Relaxed structures from a DFT study of these cases:
- tricarbonyl(trimethylenemethane)ruthenium adsorbed on a full inhibitor layer of methanesulfonic acid (bound by MeSO3H → CH3SO3* + ½ H2; 5.4 per nm²) on bare Cu(111)
- the reaction [CH3O3S]* + Ru(tmm)(CO)3 → [CH3O3S]Ru(tmm)(CO)2* + CO (Ru(tmm)(CO)3 = tricarbonyl(trimethylenemethane)ruthenium) at a full inhibitor layer of methanesulfonic acid (bound by MeSO3H → CH3SO3* + ½ H2; 5.4 per nm²) on bare Cu(111)
- the reaction Ru(tmm)(CO)3 → Ru(tmm)(CO)2* + CO* (Ru(tmm)(CO)3 = tricarbonyl(trimethylenemethane)ruthenium) at a full inhibitor layer of methanesulfonic acid (bound by MeSO3H → CH3SO3* + ½ H2; 5.4 per nm²) on bare Cu(111)
- tricarbonyl(trimethylenemethane)ruthenium adsorbed on a full inhibitor layer of methanesulfonic acid (bound by MeSO3H → CH3SO3* + ½ H2; 5.4 per nm²), less one molecule per cell, on bare Cu(111)
- the reaction [CH3O3S]* + Ru(tmm)(CO)3 → [CH3O3S]Ru(tmm)(CO)2* + CO (Ru(tmm)(CO)3 = tricarbonyl(trimethylenemethane)ruthenium) at a full inhibitor layer of methanesulfonic acid (bound by MeSO3H → CH3SO3* + ½ H2; 5.4 per nm²), less one molecule per cell, on bare Cu(111)
- the reaction Ru(tmm)(CO)3 → Ru(tmm)(CO)2* + CO* (Ru(tmm)(CO)3 = tricarbonyl(trimethylenemethane)ruthenium) at a full inhibitor layer of methanesulfonic acid (bound by MeSO3H → CH3SO3* + ½ H2; 5.4 per nm²), less one molecule per cell, on bare Cu(111)

They can include metastable forms and reference structures, such as a clean host or a free molecule. Learned potentials proposed many of the starting structures, and made any amorphous part.

A slab (C14Cu108H27O24RuS7), relaxed in r2SCAN+rVV10 with the first 54 atoms held:
181
Lattice="13.0813 0 0 -6.5407 11.3288 0 0 0 27.5" pbc="T T F"
Cu 2.907 0 6
Cu 7.267 0 6
Cu 11.628 0 6
Cu 0.727 1.259 6
Cu 5.087 1.259 6
Cu 9.448 1.259 6
Cu -1.454 2.518 6
Cu 2.907 2.518 6
Cu 7.267 2.518 6
Cu 0.727 3.776 6
Cu 5.087 3.776 6
Cu 9.448 3.776 6
Cu -1.454 5.035 6
Cu 2.907 5.035 6
Cu 7.267 5.035 6
Cu -3.634 6.294 6
Cu 0.727 6.294 6
Cu 5.087 6.294 6
Cu -1.454 7.553 6
Cu 2.907 7.553 6
Cu 7.267 7.553 6
Cu -3.634 8.811 6
Cu 0.727 8.811 6
Cu 5.087 8.811 6
Cu -5.814 10.07 6
Cu -1.453 10.07 6
Cu 2.907 10.07 6
Cu 1.454 0 8.055
Cu 5.814 0 8.055
Cu 10.174 0 8.055
Cu -0.727 1.259 8.055
Cu 3.634 1.259 8.055
Cu 7.994 1.259 8.055
Cu 1.454 2.518 8.055
Cu 5.814 2.518 8.055
Cu 10.174 2.518 8.055
Cu -0.727 3.776 8.055
Cu 3.634 3.776 8.055
Cu 7.994 3.776 8.055
Cu -2.907 5.035 8.055
Cu 1.454 5.035 8.055
Cu 5.814 5.035 8.055
Cu -0.727 6.294 8.055
Cu 3.634 6.294 8.055
Cu 7.994 6.294 8.055
Cu -2.907 7.553 8.055
Cu 1.454 7.553 8.055
Cu 5.814 7.553 8.055
Cu -5.087 8.811 8.055
Cu -0.727 8.811 8.055
Cu 3.634 8.811 8.055
Cu -2.907 10.07 8.055
Cu 1.454 10.07 8.055
Cu 5.814 10.07 8.055
Cu 6.518 1.232 10.117
Cu 10.905 1.248 10.117
Cu 2.171 1.258 10.099
Cu -0.011 2.504 10.139
Cu 4.354 2.506 10.121
Cu 8.713 2.495 10.068
Cu -2.169 3.758 10.122
Cu 2.167 3.767 10.105
Cu 6.529 3.776 10.102
Cu -0.014 5.009 10.143
Cu 4.346 5.021 10.139
Cu 8.708 5.018 10.078
Cu -2.164 6.273 10.106
Cu 2.167 6.271 10.135
Cu 6.534 6.275 10.142
Cu -0.009 7.524 10.097
Cu 4.343 7.509 10.099
Cu 8.71 7.552 10.1
Cu -2.19 8.787 10.087
Cu 2.191 8.787 10.105
Cu 6.524 8.789 10.075
Cu -4.383 10.056 10.087
Cu 0.007 10.068 10.083
Cu 4.328 10.069 10.098
Cu -2.194 11.321 10.069
Cu 2.157 11.301 10.135
Cu 6.524 11.311 10.11
Cu 5.051 8.782 12.031
Cu -1.441 10.064 12.035
Cu 0.762 1.208 12.113
Cu 5.049 1.235 12.145
Cu 9.418 1.265 12.097
Cu 2.898 2.489 12.138
Cu 7.279 2.49 12.073
Cu 5.111 3.737 12.126
Cu 9.428 3.735 12.075
Cu 0.698 6.284 12.135
Cu 9.441 6.287 12.055
Cu 7.274 7.544 12.145
Cu -1.482 7.584 12.146
Cu -3.615 8.808 12.114
Cu 0.703 8.809 12.056
Cu 7.22 10.028 12.103
Cu -3.644 11.293 12.072
Cu 5.038 11.276 12.136
Cu 11.594 2.505 12.201
Cu 0.697 3.753 12.172
Cu -1.531 4.997 12.204
Cu 2.908 5.012 12.173
Cu 7.349 5.011 12.168
Cu 5.096 6.299 12.183
Cu 2.889 7.526 12.151
Cu 2.872 10.062 12.182
Cu 0.706 11.326 12.218
O 2.193 3.747 13.761
O 7.138 8.838 13.98
O 4.678 0.709 14.061
O 0.802 1.095 14.138
O 5.176 3.812 14.135
O 0.532 6.211 14.124
O 2.92 7.574 14.107
O -3.617 9.52 14.062
O 5.39 6.247 14.249
O -1.438 7.642 14.222
O 2.851 9.998 14.164
O 5.238 11.202 14.167
O 0.436 11.261 14.21
O -1.321 2.31 14.251
O 7.383 4.843 14.292
O -1.699 5.226 14.339
S -0.597 1.084 14.627
S 5.955 4.951 14.661
S -0.826 6.367 14.671
H 8.988 6.818 14.775
S -4.774 9.088 14.885
S 5.824 0.438 14.987
O 8.976 1.904 15.041
S 2.742 8.762 14.976
S 2.113 3.878 15.31
H 5.049 8.821 15.422
H -1.437 9.569 15.381
H 2.52 1.566 15.553
H 4.019 2.54 15.648
C 8.727 7.52 15.567
O 0.736 3.749 15.733
O 2.814 5.059 15.743
O 6.138 1.557 15.84
O 1.559 8.722 15.799
C 2.976 2.474 15.938
C 4.153 8.749 16.037
O -5.065 9.969 15.983
C -1.235 10.433 16.011
H 7.857 7.169 16.117
C 8.978 2.102 16.164
H -3.515 7.682 16.24
C -0.526 0.983 16.368
C 5.832 4.842 16.403
C -0.633 6.478 16.407
H -2.132 10.754 16.54
H -0.02 0.051 16.606
H 4.77 4.9 16.637
H 9.279 5.018 16.619
H -0.02 7.361 16.584
H 4.122 7.806 16.581
H 11.532 1.005 16.735
H 0.028 1.854 16.71
H 6.263 3.885 16.688
H -0.116 5.574 16.719
H 4.072 9.595 16.717
H -0.413 10.226 16.694
H -1.684 3.757 16.781
H 6.38 5.673 16.839
H -1.618 6.55 16.866
H 2.874 2.535 17.022
C 9.08 4.772 17.657
C -1.941 3.534 17.811
Ru 9.128 2.567 18.028
H 8.253 5.285 18.132
H -1.166 3.066 18.407
C 7.3 2.308 18.536
C 10.156 4.318 18.483
C 9.713 0.865 18.653
O 6.219 2.184 18.889
O 3.556 11.183 19.033
C 9.759 3.83 19.769
H 8.939 4.318 20.281
H 10.506 3.368 20.402

A slab (C14Cu108H27O24RuS7), relaxed in r2SCAN+rVV10 with the first 54 atoms held:
181
Lattice="13.0813 0 0 -6.5407 11.3288 0 0 0 27.5" pbc="T T F"
Cu 2.907 0 6
Cu 7.267 0 6
Cu 11.628 0 6
Cu 0.727 1.259 6
Cu 5.087 1.259 6
Cu 9.448 1.259 6
Cu -1.454 2.518 6
Cu 2.907 2.518 6
Cu 7.267 2.518 6
Cu 0.727 3.776 6
Cu 5.087 3.776 6
Cu 9.448 3.776 6
Cu -1.454 5.035 6
Cu 2.907 5.035 6
Cu 7.267 5.035 6
Cu -3.634 6.294 6
Cu 0.727 6.294 6
Cu 5.087 6.294 6
Cu -1.454 7.553 6
Cu 2.907 7.553 6
Cu 7.267 7.553 6
Cu -3.634 8.811 6
Cu 0.727 8.811 6
Cu 5.087 8.811 6
Cu -5.814 10.07 6
Cu -1.453 10.07 6
Cu 2.907 10.07 6
Cu 1.454 0 8.055
Cu 5.814 0 8.055
Cu 10.174 0 8.055
Cu -0.727 1.259 8.055
Cu 3.634 1.259 8.055
Cu 7.994 1.259 8.055
Cu 1.454 2.518 8.055
Cu 5.814 2.518 8.055
Cu 10.174 2.518 8.055
Cu -0.727 3.776 8.055
Cu 3.634 3.776 8.055
Cu 7.994 3.776 8.055
Cu -2.907 5.035 8.055
Cu 1.454 5.035 8.055
Cu 5.814 5.035 8.055
Cu -0.727 6.294 8.055
Cu 3.634 6.294 8.055
Cu 7.994 6.294 8.055
Cu -2.907 7.553 8.055
Cu 1.454 7.553 8.055
Cu 5.814 7.553 8.055
Cu -5.087 8.811 8.055
Cu -0.727 8.811 8.055
Cu 3.634 8.811 8.055
Cu -2.907 10.07 8.055
Cu 1.454 10.07 8.055
Cu 5.814 10.07 8.055
Cu 2.18 1.246 10.104
Cu 6.518 1.234 10.101
Cu 10.906 1.247 10.112
Cu -0.007 2.493 10.131
Cu 4.35 2.511 10.103
Cu 8.711 2.509 10.069
Cu 2.171 3.762 10.096
Cu 6.528 3.782 10.104
Cu 10.908 3.756 10.108
Cu 0 4.999 10.101
Cu 4.345 5.022 10.131
Cu 8.702 5.022 10.083
Cu -2.172 6.278 10.093
Cu 2.161 6.275 10.139
Cu 6.527 6.279 10.141
Cu -0.014 7.529 10.12
Cu 4.332 7.515 10.106
Cu 8.708 7.551 10.109
Cu -2.19 8.792 10.116
Cu 2.183 8.802 10.11
Cu 6.525 8.788 10.073
Cu 0.015 10.037 10.099
Cu -4.376 10.056 10.103
Cu 4.334 10.075 10.094
Cu -2.181 11.3 10.081
Cu 2.157 11.313 10.108
Cu 6.527 11.308 10.111
Cu 5.03 8.79 12.034
Cu 7.259 0.01 12.15
Cu 0.776 1.191 12.123
Cu 5.052 1.271 12.101
Cu 9.414 1.285 12.082
Cu 2.903 2.5 12.12
Cu 7.274 2.495 12.078
Cu 0.718 3.712 12.142
Cu 5.101 3.752 12.122
Cu 9.441 3.76 12.088
Cu -1.483 4.987 12.12
Cu 0.697 6.24 12.132
Cu 9.448 6.272 12.073
Cu 7.26 7.54 12.144
Cu 0.738 8.745 12.127
Cu -3.629 8.796 12.141
Cu -1.42 10.027 12.083
Cu 7.22 10.025 12.102
Cu -3.617 11.287 12.099
Cu 5.052 11.287 12.141
Cu 11.593 2.505 12.181
Cu 2.892 5.025 12.168
Cu 7.334 5.019 12.17
Cu 5.06 6.316 12.176
Cu -1.493 7.55 12.163
Cu 2.888 7.53 12.18
Cu 2.891 10.105 12.15
O 2.166 3.742 13.787
O -0.311 5.51 13.853
O -0.339 10.545 13.855
O 4.335 0.736 14.029
O 1.801 8.084 13.976
O 7.018 8.813 13.98
O -3.715 9.388 14.097
O 2.576 10.381 14.149
O 0.792 1.124 14.161
O -1.309 2.378 14.219
O 5.159 3.801 14.151
O 5.265 6.245 14.244
O -1.54 7.561 14.226
O 5.203 11.265 14.181
O 7.318 4.926 14.289
S -0.613 1.143 14.629
S 5.891 4.977 14.659
S 5.505 0.187 14.775
S -1.217 6.238 14.815
H 4.559 8.561 14.79
O 8.971 2.285 14.875
S -4.918 9.078 14.91
S 2.278 9.159 14.929
H 8.667 6.76 15.017
O -2.369 5.441 15.164
O 6.373 1.202 15.302
S 2.099 3.939 15.316
C 3.808 8.575 15.578
H 2.541 1.674 15.704
H 4.049 2.634 15.666
O 2.746 5.187 15.661
C 8.485 7.558 15.732
H -2.118 9.658 15.667
O 0.751 3.765 15.802
O -5.193 10.06 15.923
C 8.905 2.284 16.013
C 3.022 2.601 16.011
H 0.624 7.087 15.98
H 3.637 7.569 15.959
O 1.377 9.362 16.032
C -1.636 10.53 16.1
C -0.289 6.573 16.266
H 7.611 7.347 16.346
C -0.593 1.086 16.373
C 5.783 4.889 16.404
H -3.723 7.708 16.364
H 4.098 9.267 16.367
H 12.965 0.15 16.652
H 11.453 1.137 16.7
H -0.038 1.957 16.711
H 6.247 3.954 16.709
H 4.724 4.932 16.653
H -0.072 5.622 16.744
H -0.759 10.254 16.682
H -2.337 11.131 16.676
H 6.32 5.736 16.823
H -0.909 7.216 16.889
H 2.958 2.735 17.092
H 9.066 5.093 17.111
H -1.892 3.873 17.173
Ru 8.889 2.378 17.936
C 8.783 4.616 18.043
C 10.873 3.421 18.107
C 7.041 1.969 18.189
C 9.487 0.594 18.259
O 5.933 1.741 18.374
H 7.897 4.989 18.543
O 3.337 10.867 18.468
H -1.464 2.851 18.65
C 9.804 4.015 18.843
C 9.327 3.247 19.954
H 10.04 2.676 20.536
H 8.45 3.592 20.487

A slab (C14Cu108H27O24RuS7), relaxed in r2SCAN+rVV10 with the first 54 atoms held:
181
Lattice="13.0813 0 0 -6.5407 11.3288 0 0 0 27.5" pbc="T T F"
Cu 2.907 0 6
Cu 7.267 0 6
Cu 11.628 0 6
Cu 0.727 1.259 6
Cu 5.087 1.259 6
Cu 9.448 1.259 6
Cu -1.454 2.518 6
Cu 2.907 2.518 6
Cu 7.267 2.518 6
Cu 0.727 3.776 6
Cu 5.087 3.776 6
Cu 9.448 3.776 6
Cu -1.454 5.035 6
Cu 2.907 5.035 6
Cu 7.267 5.035 6
Cu -3.634 6.294 6
Cu 0.727 6.294 6
Cu 5.087 6.294 6
Cu -1.454 7.553 6
Cu 2.907 7.553 6
Cu 7.267 7.553 6
Cu -3.634 8.811 6
Cu 0.727 8.811 6
Cu 5.087 8.811 6
Cu -5.814 10.07 6
Cu -1.453 10.07 6
Cu 2.907 10.07 6
Cu 1.454 0 8.055
Cu 5.814 0 8.055
Cu 10.174 0 8.055
Cu -0.727 1.259 8.055
Cu 3.634 1.259 8.055
Cu 7.994 1.259 8.055
Cu 1.454 2.518 8.055
Cu 5.814 2.518 8.055
Cu 10.174 2.518 8.055
Cu -0.727 3.776 8.055
Cu 3.634 3.776 8.055
Cu 7.994 3.776 8.055
Cu -2.907 5.035 8.055
Cu 1.454 5.035 8.055
Cu 5.814 5.035 8.055
Cu -0.727 6.294 8.055
Cu 3.634 6.294 8.055
Cu 7.994 6.294 8.055
Cu -2.907 7.553 8.055
Cu 1.454 7.553 8.055
Cu 5.814 7.553 8.055
Cu -5.087 8.811 8.055
Cu -0.727 8.811 8.055
Cu 3.634 8.811 8.055
Cu -2.907 10.07 8.055
Cu 1.454 10.07 8.055
Cu 5.814 10.07 8.055
Cu 6.526 1.246 10.023
Cu 10.915 1.232 10.102
Cu 2.153 1.254 10.114
Cu -0.016 2.507 10.137
Cu 4.346 2.504 10.12
Cu 8.706 2.496 10.073
Cu 2.167 3.759 10.103
Cu 6.53 3.768 10.13
Cu 10.897 3.756 10.074
Cu 0.008 5.021 10.1
Cu 4.35 5.014 10.128
Cu 8.705 5.04 10.111
Cu -2.195 6.287 10.112
Cu 2.177 6.257 10.094
Cu 6.538 6.282 10.147
Cu -0.014 7.549 10.119
Cu 4.354 7.529 10.104
Cu -2.195 8.797 10.119
Cu 2.162 8.777 10.08
Cu 6.544 8.788 10.116
Cu 4.366 10.049 10.093
Cu -4.377 10.058 10.128
Cu -0.001 10.066 10.112
Cu -2.19 11.312 10.093
Cu 2.169 11.313 10.077
Cu 8.712 7.537 10.157
Cu 6.534 11.296 10.15
Cu -1.445 4.962 12.043
Cu 2.886 0.034 12.096
Cu 7.307 0.032 12.137
Cu 9.436 1.231 12.09
Cu 5.126 1.25 12.105
Cu 2.906 2.491 12.146
Cu 7.302 2.504 12.129
Cu 11.557 2.493 12.137
Cu 9.418 3.733 12.059
Cu 0.702 6.278 12.103
Cu 5.052 6.282 12.134
Cu 2.901 7.522 12.097
Cu -1.445 7.569 12.135
Cu -3.639 8.802 12.148
Cu 5.041 8.774 12.121
Cu 0.738 8.861 12.149
Cu 2.886 10.047 12.068
Cu -1.407 10.083 12.109
Cu 0.682 1.212 12.162
Cu 0.718 3.732 12.165
Cu 5.075 3.72 12.169
Cu 2.902 4.985 12.154
Cu 7.279 5.001 12.196
Cu 9.424 6.253 12.178
Cu 7.248 7.525 12.205
Cu 7.234 10.024 12.201
Cu 5.015 11.236 12.169
C 6.633 1.299 13.522
O 2.086 3.73 13.787
O 1.771 6.72 13.782
O 6.756 8.699 13.945
O -1.186 4.988 14.003
O 3.135 0.226 14.115
O 4.989 6.188 14.14
O 1.08 9.002 14.147
O -3.552 9.13 14.148
O 0.425 1.28 14.164
O 11.303 2.342 14.176
O -3.398 5.988 14.21
O -1.414 7.399 14.171
O -1.377 10.21 14.165
O 5.06 3.751 14.277
O 7.127 5.027 14.279
O 4.944 11.248 14.261
S 12.113 1.2 14.647
S -1.97 6.097 14.576
S -2.78 10.303 14.586
O 6.539 1.313 14.698
S 5.703 5.013 14.68
H 3.756 8.529 14.675
S 1.55 7.777 14.853
S 1.987 3.889 15.334
H 2.112 10.721 15.251
C 3.139 8.108 15.466
S 6.851 8.886 15.465
H 3.735 2.343 15.624
H 7.78 6.705 15.631
H 2.121 1.569 15.7
O 0.607 3.907 15.746
O 2.8 4.996 15.767
H 3.543 7.163 15.803
H -4.082 7.958 15.817
O -5.696 10.197 15.771
O 0.723 7.35 15.939
C 2.716 2.427 15.996
C 7.991 7.672 16.077
O 5.605 8.569 16.117
C 2.352 11.209 16.188
H 9.905 0.226 16.294
C -1.837 5.928 16.31
H 3.045 8.814 16.283
H 0.019 9.902 16.276
C -2.78 10.346 16.336
C 12.18 1.32 16.398
C 5.649 5.168 16.43
H -0.778 5.986 16.546
H -0.214 2.138 16.608
H -2.254 4.958 16.557
H -2.181 11.207 16.631
C 8.29 2.867 16.664
H 5.745 6.23 16.652
H -2.305 9.429 16.682
H -3.815 10.423 16.659
H 12.529 0.364 16.78
Ru 7.277 1.29 16.759
H 11.185 1.58 16.751
O 8.965 3.796 16.764
H 6.468 4.592 16.848
H 4.679 4.804 16.755
H -2.404 6.728 16.78
H 2.711 2.57 17.077
H 7.837 7.655 17.156
C 0.282 10.442 17.178
C 1.625 10.857 17.363
C 5.837 2.012 17.746
H -0.331 10.275 18.056
C 8.34 0.475 18.442
O 5.032 2.398 18.476
H 9.323 0.904 18.599
H 7.743 0.351 19.339

A slab (C14Cu108H27O24RuS7), relaxed in r2SCAN+rVV10 with the first 54 atoms held:
181
Lattice="13.0813 0 0 -6.5407 11.3288 0 0 0 27.5" pbc="T T F"
Cu 2.907 0 6
Cu 7.267 0 6
Cu 11.628 0 6
Cu 0.727 1.259 6
Cu 5.087 1.259 6
Cu 9.448 1.259 6
Cu -1.454 2.518 6
Cu 2.907 2.518 6
Cu 7.267 2.518 6
Cu 0.727 3.776 6
Cu 5.087 3.776 6
Cu 9.448 3.776 6
Cu -1.454 5.035 6
Cu 2.907 5.035 6
Cu 7.267 5.035 6
Cu -3.634 6.294 6
Cu 0.727 6.294 6
Cu 5.087 6.294 6
Cu -1.454 7.553 6
Cu 2.907 7.553 6
Cu 7.267 7.553 6
Cu -3.634 8.811 6
Cu 0.727 8.811 6
Cu 5.087 8.811 6
Cu -5.814 10.07 6
Cu -1.453 10.07 6
Cu 2.907 10.07 6
Cu 1.454 0 8.055
Cu 5.814 0 8.055
Cu 10.174 0 8.055
Cu -0.727 1.259 8.055
Cu 3.634 1.259 8.055
Cu 7.994 1.259 8.055
Cu 1.454 2.518 8.055
Cu 5.814 2.518 8.055
Cu 10.174 2.518 8.055
Cu -0.727 3.776 8.055
Cu 3.634 3.776 8.055
Cu 7.994 3.776 8.055
Cu -2.907 5.035 8.055
Cu 1.454 5.035 8.055
Cu 5.814 5.035 8.055
Cu -0.727 6.294 8.055
Cu 3.634 6.294 8.055
Cu 7.994 6.294 8.055
Cu -2.907 7.553 8.055
Cu 1.454 7.553 8.055
Cu 5.814 7.553 8.055
Cu -5.087 8.811 8.055
Cu -0.727 8.811 8.055
Cu 3.634 8.811 8.055
Cu -2.907 10.07 8.055
Cu 1.454 10.07 8.055
Cu 5.814 10.07 8.055
Cu 2.166 1.241 10.121
Cu 6.541 1.247 10.137
Cu 10.915 1.236 10.089
Cu -0.006 2.501 10.135
Cu 4.367 2.495 10.134
Cu 8.704 2.51 10.065
Cu 2.181 3.751 10.1
Cu 10.895 3.751 10.071
Cu 0.009 4.999 10.061
Cu 4.349 5.005 10.129
Cu 8.691 5.033 10.101
Cu -2.196 6.283 10.101
Cu 2.181 6.256 10.086
Cu 6.523 6.292 10.13
Cu -0.031 7.541 10.118
Cu 4.348 7.533 10.056
Cu 8.71 7.531 10.127
Cu -2.197 8.793 10.131
Cu 2.146 8.804 10.09
Cu 6.542 8.8 10.093
Cu -0.017 10.044 10.133
Cu -4.365 10.064 10.118
Cu 4.334 10.068 10.088
Cu -2.182 11.313 10.126
Cu 2.16 11.316 10.075
Cu 6.539 11.306 10.143
Cu 6.534 3.764 10.153
Cu 9.452 1.247 12.031
Cu -1.41 4.979 12.007
Cu 5.036 8.789 12.045
Cu 2.882 0.001 12.137
Cu 2.914 2.496 12.116
Cu 11.563 2.5 12.136
Cu 0.724 3.732 12.145
Cu 9.439 3.78 12.054
Cu 0.726 6.268 12.054
Cu 5.009 6.338 12.099
Cu 9.43 6.267 12.147
Cu 2.869 7.536 12.057
Cu -3.635 8.788 12.136
Cu 2.888 10.044 12.109
Cu 5.044 11.248 12.141
Cu 0.74 11.286 12.133
Cu 0.704 1.238 12.176
Cu 5.139 1.264 12.166
Cu 7.333 2.509 12.184
Cu 5.073 3.754 12.181
Cu 2.871 5.032 12.182
Cu 7.254 5.066 12.171
Cu -1.475 7.526 12.199
Cu 7.23 7.553 12.164
Cu 0.711 8.728 12.188
Cu -1.446 10.014 12.151
Cu 7.233 10.053 12.163
O 1.964 3.929 13.814
O 7.824 8.898 13.808
C 7.785 2.474 13.984
O -1.012 5.014 13.953
O 2.035 10.736 13.955
O 3.036 0.213 14.149
O 9.704 5.587 14.118
O 4.81 6.371 14.113
O 0.454 1.369 14.21
O 11.274 2.301 14.194
O 7.058 5.423 14.248
O 0.993 8.555 14.234
O -1.61 10.008 14.189
O 5.06 11.213 14.2
O 5.3 1.095 14.261
O 5.121 3.956 14.26
O -1.67 7.304 14.412
S 12.139 1.189 14.646
S 5.643 5.281 14.649
S -2.007 5.891 14.6
H 3.805 8.667 14.595
S -2.132 11.311 14.643
S 1.709 9.641 14.927
O 8.092 2.466 15.078
S 1.894 4.153 15.341
S 7.459 8.971 15.309
O 6.134 8.444 15.518
C 3.234 8.969 15.473
H 3.822 2.82 15.583
H 8.428 6.864 15.638
H 2.289 1.894 15.732
O 2.561 5.393 15.662
H -3.464 8.193 15.788
O -5.35 10.28 15.848
O 0.557 3.989 15.853
C 2.818 2.806 16.001
C -4.47 7.858 16.04
H 3.787 9.725 16.023
H 3.013 8.097 16.087
O 0.986 10.204 16.064
C -1.981 5.471 16.302
C 12.111 1.191 16.396
H -2.271 4.422 16.356
C 5.59 5.392 16.397
C -2.19 11.231 16.39
H 12.703 0.338 16.723
H 11.071 1.102 16.706
H -0.534 2.137 16.713
H 4.548 5.277 16.688
H -0.964 5.597 16.665
H 5.954 6.386 16.654
H 0.808 7.074 16.661
H -3.046 10.611 16.654
H -1.25 10.792 16.72
H 4.232 0.907 16.784
H 6.223 4.604 16.801
H -2.681 6.109 16.834
H -1.309 8.329 16.857
H 2.829 2.947 17.082
H 8.445 7.898 17.116
C 0.984 7.276 17.713
C -1.106 8.483 17.913
H 1.815 6.745 18.16
Ru 0.889 9.477 18.199
C -0.096 7.695 18.539
H -1.909 8.887 18.519
C 2.688 9.738 18.675
C 0.293 11.115 18.904
O 3.781 9.856 19.026
O 6.43 0.748 19.396
C 0.314 8.198 19.832
H 1.139 7.708 20.334
H -0.442 8.615 20.486

A slab (C7Cu108H21O21S7), relaxed in r2SCAN+rVV10 with the first 54 atoms held:
164
Lattice="13.0813 0 0 -6.5407 11.3288 0 0 0 25" pbc="T T F"
Cu 2.907 0 6
Cu 7.267 0 6
Cu 11.628 0 6
Cu 0.727 1.259 6
Cu 5.087 1.259 6
Cu 9.448 1.259 6
Cu -1.454 2.518 6
Cu 2.907 2.518 6
Cu 7.267 2.518 6
Cu 0.727 3.776 6
Cu 5.087 3.776 6
Cu 9.448 3.776 6
Cu -1.454 5.035 6
Cu 2.907 5.035 6
Cu 7.267 5.035 6
Cu -3.634 6.294 6
Cu 0.727 6.294 6
Cu 5.087 6.294 6
Cu -1.454 7.553 6
Cu 2.907 7.553 6
Cu 7.267 7.553 6
Cu -3.634 8.811 6
Cu 0.727 8.811 6
Cu 5.087 8.811 6
Cu -5.814 10.07 6
Cu -1.453 10.07 6
Cu 2.907 10.07 6
Cu 1.454 0 8.056
Cu 5.814 0 8.056
Cu 10.174 0 8.056
Cu -0.727 1.259 8.056
Cu 3.634 1.259 8.056
Cu 7.994 1.259 8.056
Cu 1.454 2.518 8.056
Cu 5.814 2.518 8.056
Cu 10.174 2.518 8.056
Cu -0.727 3.776 8.056
Cu 3.634 3.776 8.056
Cu 7.994 3.776 8.056
Cu -2.907 5.035 8.056
Cu 1.454 5.035 8.056
Cu 5.814 5.035 8.056
Cu -0.727 6.294 8.056
Cu 3.634 6.294 8.056
Cu 7.994 6.294 8.056
Cu -2.907 7.553 8.056
Cu 1.454 7.553 8.056
Cu 5.814 7.553 8.056
Cu -5.087 8.811 8.056
Cu -0.727 8.811 8.056
Cu 3.634 8.811 8.056
Cu -2.907 10.07 8.056
Cu 1.454 10.07 8.056
Cu 5.814 10.07 8.056
Cu 2.163 1.241 10.119
Cu 6.533 1.228 10.112
Cu 10.91 1.234 10.099
Cu -0.01 2.5 10.138
Cu 4.369 2.499 10.128
Cu 8.71 2.507 10.062
Cu 2.177 3.753 10.1
Cu 6.522 3.783 10.118
Cu 10.893 3.751 10.077
Cu 0.007 4.998 10.064
Cu 4.343 5.009 10.135
Cu 8.697 5.033 10.106
Cu -2.195 6.281 10.099
Cu 2.178 6.257 10.091
Cu 6.527 6.289 10.138
Cu -0.028 7.54 10.109
Cu 4.351 7.532 10.061
Cu 8.713 7.527 10.129
Cu -2.195 8.798 10.116
Cu 2.155 8.804 10.089
Cu 6.545 8.799 10.095
Cu -0.006 10.048 10.134
Cu -4.366 10.067 10.121
Cu 4.334 10.067 10.092
Cu -2.186 11.318 10.124
Cu 2.165 11.312 10.083
Cu 6.535 11.304 10.143
Cu -1.423 4.965 12.012
Cu 5.041 8.791 12.047
Cu 9.421 1.274 12.058
Cu 2.925 2.495 12.105
Cu 7.3 2.519 12.08
Cu 11.562 2.499 12.145
Cu 9.416 3.75 12.076
Cu 0.722 6.261 12.057
Cu 5.019 6.337 12.109
Cu 2.875 7.535 12.062
Cu -3.64 8.788 12.123
Cu -1.442 10.03 12.126
Cu 2.891 10.052 12.122
Cu 5.039 11.26 12.144
Cu 2.891 0.002 12.151
Cu 0.715 1.235 12.172
Cu 5.155 1.277 12.163
Cu 0.731 3.724 12.15
Cu 5.088 3.756 12.179
Cu 2.874 5.03 12.19
Cu 7.272 5.033 12.184
Cu 9.435 6.244 12.162
Cu -1.485 7.541 12.156
Cu 7.241 7.542 12.168
Cu 0.715 8.733 12.161
Cu 7.234 10.052 12.168
Cu 0.75 11.321 12.163
O 1.961 3.972 13.844
O 7.784 8.909 13.837
O -0.884 5.141 13.94
O 2.017 10.7 13.938
O 4.874 6.36 14.126
O 1.033 8.486 14.144
O -1.533 10.036 14.145
O 3.105 0.226 14.171
O 0.494 1.346 14.207
O 11.341 2.339 14.205
O 9.813 5.582 14.216
O 5.062 11.239 14.202
O 5.369 1.122 14.264
O 5.149 3.939 14.252
O 7.11 5.377 14.261
O -1.668 7.417 14.26
S 12.175 1.201 14.645
S -1.901 6.002 14.577
S -2.051 11.327 14.631
S 5.692 5.252 14.65
H 3.812 8.648 14.651
S 1.664 9.592 14.908
S 7.473 8.982 15.344
S 1.89 4.15 15.372
C 3.189 8.942 15.494
H 3.843 2.839 15.58
H 8.484 6.879 15.634
O 6.16 8.45 15.615
H 2.327 1.886 15.711
O 2.53 5.393 15.742
H -3.43 8.229 15.749
O 0.557 3.944 15.882
O -5.317 10.29 15.879
C 2.84 2.802 15.999
C -4.421 7.876 16.033
O 0.903 10.07 16.03
H 2.951 8.063 16.092
H 3.701 9.705 16.074
C -1.699 5.787 16.306
C 12.154 1.193 16.396
C 5.62 5.357 16.398
C -2.077 11.195 16.382
H -1.865 4.734 16.517
H -0.672 6.052 16.546
H -2.913 10.546 16.637
H 12.742 0.331 16.71
H 11.113 1.112 16.705
H -0.48 2.133 16.716
H 4.57 5.263 16.672
H 6 6.343 16.661
H -1.113 10.777 16.669
H 4.316 0.857 16.8
H 6.231 4.555 16.808
H -2.416 6.423 16.818
H 2.85 2.921 17.083
H -4.556 7.908 17.114
